Relaxed structures from a DFT study of these cases:
- Sb on Sc's site in Al3Sc (Pm-3m)
- Sb on Al's site in Al3Sc (Pm-3m)

They can include metastable forms and reference structures, such as a clean host or a free molecule. Learned potentials proposed many of the starting structures, and made any amorphous part.

A periodic cell (Al162SbSc53), relaxed in r2SCAN:
216
Lattice="12.2612 0 12.2612 0 12.2612 12.2612 -12.2612 0 12.2612" pbc="T T T"
Sb 0 0 0
Al -2.062 0 2.062
Al 2.062 0 2.062
Al 0 2.062 2.062
Sc -4.098 0 4.098
Sc 0 0 4.117
Sc 4.098 0 4.098
Al -2.043 2.043 4.09
Al 2.043 2.043 4.09
Sc 0 4.098 4.098
Al -6.131 0 6.131
Al -2.047 0 6.134
Al 2.047 0 6.134
Al 6.131 0 6.131
Al -4.088 2.047 6.134
Al 0 2.047 6.134
Al 4.088 2.047 6.134
Al -2.047 4.088 6.134
Al 2.047 4.088 6.134
Al 0 6.131 6.131
Sc -8.163 0 8.163
Sc -4.088 0 8.173
Sc 0 0 8.172
Sc 4.088 0 8.173
Sc 8.163 0 8.163
Al -6.128 2.047 8.173
Al -2.044 2.044 8.176
Al 2.044 2.044 8.176
Al 6.128 2.047 8.173
Sc 0 4.088 8.173
Al -2.047 6.128 8.173
Al 2.047 6.128 8.173
Sc 0 8.163 8.163
Al -10.199 0 10.199
Al -6.127 0 10.214
Al -2.043 0 10.218
Al 2.043 0 10.218
Al 6.127 0 10.214
Al 10.199 0 10.199
Al -8.171 2.043 10.219
Al -4.085 2.044 10.217
Al 0 2.043 10.218
Al 4.085 2.044 10.217
Al 8.171 2.043 10.219
Al -6.128 4.088 10.215
Al -2.044 4.085 10.217
Al 2.044 4.085 10.217
Al 6.128 4.088 10.215
Al -4.088 6.128 10.215
Al 0 6.127 10.214
Al 4.088 6.128 10.215
Al -2.043 8.171 10.219
Al 2.043 8.171 10.219
Al 0 10.199 10.199
Sc -8.144 0 12.261
Sc -4.089 0 12.261
Sc 0 0 12.261
Sc 4.089 0 12.261
Sc 8.144 0 12.261
Al -6.127 2.047 12.261
Al -2.043 2.043 12.261
Al 2.043 2.043 12.261
Al 6.127 2.047 12.261
Al -10.199 2.062 12.261
Al 10.199 2.062 12.261
Sc -8.163 4.098 12.261
Sc -4.088 4.088 12.261
Sc 0 4.089 12.261
Sc 4.088 4.088 12.261
Sc 8.163 4.098 12.261
Al -6.131 6.131 12.261
Al -2.047 6.127 12.261
Al 2.047 6.127 12.261
Al 6.131 6.131 12.261
Sc 0 8.144 12.261
Sc -4.098 8.163 12.261
Sc 4.098 8.163 12.261
Al -2.062 10.199 12.261
Al 2.062 10.199 12.261
Al -6.127 0 14.309
Al -2.043 0 14.305
Al 2.043 0 14.305
Al 6.127 0 14.309
Al -8.171 2.043 14.304
Al -4.085 2.044 14.306
Al 0 2.043 14.305
Al 4.085 2.044 14.306
Al 8.171 2.043 14.304
Al -6.128 4.088 14.308
Al -2.044 4.085 14.306
Al 2.044 4.085 14.306
Al 6.128 4.088 14.308
Al -8.173 6.134 14.308
Al -4.088 6.128 14.308
Al 0 6.127 14.309
Al 4.088 6.128 14.308
Al 8.173 6.134 14.308
Al -6.134 8.173 14.308
Al -2.043 8.171 14.304
Al 2.043 8.171 14.304
Al 6.134 8.173 14.308
Al 0 10.199 14.324
Sc -4.088 0 16.349
Sc 4.088 0 16.349
Al -6.128 2.047 16.349
Al -2.044 2.044 16.346
Al 2.044 2.044 16.346
Al 6.128 2.047 16.349
Sc -8.177 4.084 16.345
Sc -4.088 4.088 16.349
Sc 0 4.088 16.349
Sc 4.088 4.088 16.349
Sc 8.177 4.084 16.345
Al -10.215 6.134 16.349
Al -6.131 6.131 16.348
Al -2.047 6.128 16.349
Al 2.047 6.128 16.349
Al 6.131 6.131 16.348
Al 10.215 6.134 16.349
Sc -8.173 8.173 16.349
Sc -4.084 8.177 16.345
Sc 4.084 8.177 16.345
Sc 8.173 8.173 16.349
Al -6.134 10.215 16.349
Al 6.134 10.215 16.349
Sc 0 0 16.351
Sc 0 8.163 16.36
Al -2.043 10.219 16.351
Al 2.043 10.219 16.351
Al -2.047 0 18.388
Al 2.047 0 18.388
Al -4.088 2.047 18.389
Al 0 2.047 18.388
Al 4.088 2.047 18.389
Al -6.131 4.087 18.392
Al -2.047 4.088 18.389
Al 2.047 4.088 18.389
Al 6.131 4.087 18.392
Al -8.174 6.131 18.392
Al -4.087 6.131 18.392
Al 0 6.131 18.392
Al 4.087 6.131 18.392
Al 8.174 6.131 18.392
Al -10.215 8.173 18.389
Al -6.131 8.174 18.392
Al -2.047 8.173 18.395
Al 2.047 8.173 18.395
Al 6.131 8.174 18.392
Al 10.215 8.173 18.389
Al -8.173 10.215 18.389
Al -4.088 10.215 18.395
Al 0 10.214 18.396
Al 4.088 10.215 18.395
Al 8.173 10.215 18.389
Sc 0 0 20.405
Al -2.043 2.043 20.432
Al 2.043 2.043 20.432
Sc -8.173 4.088 20.435
Sc -4.084 4.084 20.439
Sc 0 4.098 20.424
Sc 4.084 4.084 20.439
Sc 8.173 4.088 20.435
Al -6.131 6.131 20.436
Al -2.047 6.134 20.434
Al 2.047 6.134 20.434
Al 6.131 6.131 20.436
Sc -8.177 8.177 20.439
Sc -4.088 8.173 20.435
Sc 0 8.173 20.435
Sc 4.088 8.173 20.435
Sc 8.177 8.177 20.439
Al -6.128 10.215 20.434
Al -2.044 10.217 20.437
Al 2.044 10.217 20.437
Al 6.128 10.215 20.434
Al 0 2.062 22.46
Al -2.043 4.09 22.48
Al 2.043 4.09 22.48
Al -4.088 6.134 22.476
Al 0 6.134 22.475
Al 4.088 6.134 22.476
Al -6.128 8.173 22.476
Al -2.044 8.176 22.478
Al 2.044 8.176 22.478
Al 6.128 8.173 22.476
Al -8.171 10.219 22.48
Al -4.085 10.217 22.478
Al 0 10.218 22.479
Al 4.085 10.217 22.478
Al 8.171 10.219 22.48
Sc 0 4.117 24.522
Al -2.047 6.134 24.522
Al 2.047 6.134 24.522
Sc -4.088 8.173 24.522
Sc 0 8.172 24.522
Sc 4.088 8.173 24.522
Al -6.127 10.214 24.522
Al -2.043 10.218 24.522
Al 2.043 10.218 24.522
Al 6.127 10.214 24.522
Al -2.043 4.09 26.565
Al 2.043 4.09 26.565
Al 0 6.134 26.57
Al -2.044 8.176 26.567
Al 2.044 8.176 26.567
Al -8.171 10.219 26.565
Al -4.085 10.217 26.567
Al 0 10.218 26.566
Al 4.085 10.217 26.567
Al 8.171 10.219 26.565
Sc 0 8.173 28.61
Al -2.044 10.217 28.608
Al 2.044 10.217 28.608
Al 0 10.214 30.649
Al -2.043 10.219 32.693
Al 2.043 10.219 32.693

A periodic cell (Al161SbSc54), relaxed in r2SCAN:
216
Lattice="12.2612 0 12.2612 0 12.2612 12.2612 -12.2612 0 12.2612" pbc="T T T"
Sc 0 0.002 0.002
Sb 0 2.044 2.044
Sc 0 0.002 4.085
Sc 0 4.085 4.085
Al -2.109 2.044 4.169
Al 2.109 2.044 4.169
Al -4.104 2.044 6.145
Al 0 2.044 6.136
Al 4.104 2.044 6.145
Al 0 6.133 6.133
Sc 0 -0.001 8.174
Al -6.131 2.044 8.174
Al -2.045 2.044 8.171
Al 2.045 2.044 8.171
Al 6.131 2.044 8.174
Sc -4.089 4.089 8.178
Sc 0 4.088 8.174
Sc 4.089 4.089 8.178
Al -2.044 6.132 8.176
Al 2.044 6.132 8.176
Sc 0 8.174 8.174
Al -2.044 0.001 10.219
Al 2.044 0.001 10.219
Al -8.158 2.044 10.203
Al -4.087 2.044 10.219
Al 0 2.044 10.217
Al 4.087 2.044 10.219
Al 8.158 2.044 10.203
Al -6.129 4.089 10.216
Al -2.044 4.086 10.219
Al 2.044 4.086 10.219
Al 6.129 4.089 10.216
Al -4.087 6.131 10.218
Al 0 6.13 10.218
Al 4.087 6.131 10.218
Al -2.044 8.172 10.217
Al 2.044 8.172 10.217
Al 0 10.215 10.215
Sc -4.088 0 12.261
Sc 0 0 12.261
Sc 4.088 0 12.261
Al -6.13 2.044 12.263
Al -2.044 2.044 12.262
Al 2.044 2.044 12.262
Al 6.13 2.044 12.263
Sc -4.088 4.087 12.261
Sc 0 4.087 12.261
Sc 4.088 4.087 12.261
Al -6.129 6.132 12.259
Al -2.044 6.129 12.262
Al 2.044 6.129 12.262
Al 6.129 6.132 12.259
Sc -4.089 8.17 12.259
Sc 0 8.174 12.26
Sc 4.089 8.17 12.259
Al -6.13 0.002 14.305
Al -2.044 0 14.305
Al 2.044 0 14.305
Al 6.13 0.002 14.305
Al -8.195 2.044 14.305
Al -4.085 2.044 14.305
Al 0 2.044 14.305
Al 4.085 2.044 14.305
Al 8.195 2.044 14.305
Al -6.13 4.085 14.305
Al -2.044 4.087 14.305
Al 2.044 4.087 14.305
Al 6.13 4.085 14.305
Al -8.158 6.145 14.305
Al -4.087 6.129 14.305
Al 0 6.132 14.305
Al 4.087 6.129 14.305
Al 8.158 6.145 14.305
Al -6.131 8.174 14.305
Al -2.045 8.177 14.305
Al 2.045 8.177 14.305
Al 6.131 8.174 14.305
Al -4.104 10.203 14.305
Al 0 10.213 14.305
Al 4.104 10.203 14.305
Al -2.109 12.179 14.305
Al 2.109 12.179 14.305
Sc -4.088 0 16.348
Sc 0 0 16.348
Sc 4.088 0 16.348
Al -6.13 2.044 16.347
Al -2.044 2.044 16.348
Al 2.044 2.044 16.348
Al 6.13 2.044 16.347
Sc -4.088 4.087 16.348
Sc 0 4.087 16.348
Sc 4.088 4.087 16.348
Al -2.044 6.129 16.348
Al 2.044 6.129 16.348
Sc 0 8.174 16.349
Sc -8.168 4.092 16.354
Sc 8.168 4.092 16.354
Al -10.214 6.14 16.359
Al -6.129 6.132 16.35
Al 6.129 6.132 16.35
Al 10.214 6.14 16.359
Sc -8.172 8.178 16.35
Sc -4.089 8.17 16.35
Sc 4.089 8.17 16.35
Sc 8.172 8.178 16.35
Al -6.132 10.216 16.35
Al -2.047 10.209 16.359
Al 2.047 10.209 16.359
Al 6.132 10.216 16.35
Sc -4.093 12.256 16.354
Sc 4.093 12.256 16.354
Al -2.044 0.001 18.391
Al 2.044 0.001 18.391
Al -4.087 2.044 18.39
Al 0 2.044 18.393
Al 4.087 2.044 18.39
Al -10.214 4.098 18.401
Al -6.129 4.089 18.394
Al -2.044 4.086 18.391
Al 2.044 4.086 18.391
Al 6.129 4.089 18.394
Al 10.214 4.098 18.401
Al -8.172 6.134 18.395
Al -4.087 6.131 18.392
Al 0 6.13 18.392
Al 4.087 6.131 18.392
Al 8.172 6.134 18.395
Al -10.217 8.176 18.393
Al -6.131 8.174 18.393
Al -2.044 8.172 18.393
Al 2.044 8.172 18.393
Al 6.131 8.174 18.393
Al 10.217 8.176 18.393
Al -8.175 10.218 18.392
Al -4.089 10.215 18.395
Al 0 10.215 18.395
Al 4.089 10.215 18.395
Al 8.175 10.218 18.392
Al -6.132 12.259 18.394
Al -2.047 12.251 18.401
Al 2.047 12.251 18.401
Al 6.132 12.259 18.394
Sc 0 -0.001 20.435
Al -2.045 2.044 20.438
Al 2.045 2.044 20.438
Sc -4.089 4.089 20.431
Sc 0 4.088 20.435
Sc 4.089 4.089 20.431
Al -6.131 6.132 20.435
Al -2.044 6.132 20.433
Al 2.044 6.132 20.433
Al 6.131 6.132 20.435
Sc -8.175 8.174 20.435
Sc -4.087 8.174 20.435
Sc 0 8.174 20.435
Sc 4.087 8.174 20.435
Sc 8.175 8.174 20.435
Al -10.217 10.217 20.433
Al -6.131 10.216 20.435
Al -2.044 10.217 20.437
Al 2.044 10.217 20.437
Al 6.131 10.216 20.435
Al 10.217 10.217 20.433
Sc -8.172 12.259 20.431
Sc -4.089 12.259 20.44
Sc 4.089 12.259 20.44
Sc 8.172 12.259 20.431
Al 0 2.044 22.474
Al -2.047 4.098 22.47
Al 2.047 4.098 22.47
Al -4.089 6.134 22.476
Al 0 6.133 22.476
Al 4.089 6.134 22.476
Al -6.131 8.174 22.477
Al -2.044 8.176 22.478
Al 2.044 8.176 22.478
Al 6.131 8.174 22.477
Al -8.172 10.215 22.476
Al -4.087 10.218 22.479
Al 0 10.218 22.479
Al 4.087 10.218 22.479
Al 8.172 10.215 22.476
Al -10.214 12.251 22.47
Al -6.129 12.259 22.477
Al 6.129 12.259 22.477
Al 10.214 12.251 22.47
Al -2.109 2.044 24.44
Al 2.109 2.044 24.44
Sc -4.093 4.092 24.517
Sc 0 4.085 24.524
Sc 4.093 4.092 24.517
Al -2.047 6.14 24.512
Al 2.047 6.14 24.512
Sc -4.089 8.178 24.52
Sc 0 8.174 24.521
Sc 4.089 8.178 24.52
Al -10.214 10.209 24.512
Al -6.129 10.216 24.52
Al -2.044 10.219 24.523
Al 2.044 10.219 24.523
Al 6.129 10.216 24.52
Al 10.214 10.209 24.512
Sc -8.168 12.256 24.517
Sc 8.168 12.256 24.517
Al -2.109 4.169 26.566
Al 2.109 4.169 26.566
Al 0 6.136 26.566
Al -2.045 8.171 26.566
Al 2.045 8.171 26.566
Al -4.087 10.219 26.566
Al 0 10.217 26.566
Al 4.087 10.219 26.566
Sc 0 8.174 28.611
Al -2.044 10.219 28.609
Al 2.044 10.219 28.609
Al 0 10.218 30.653
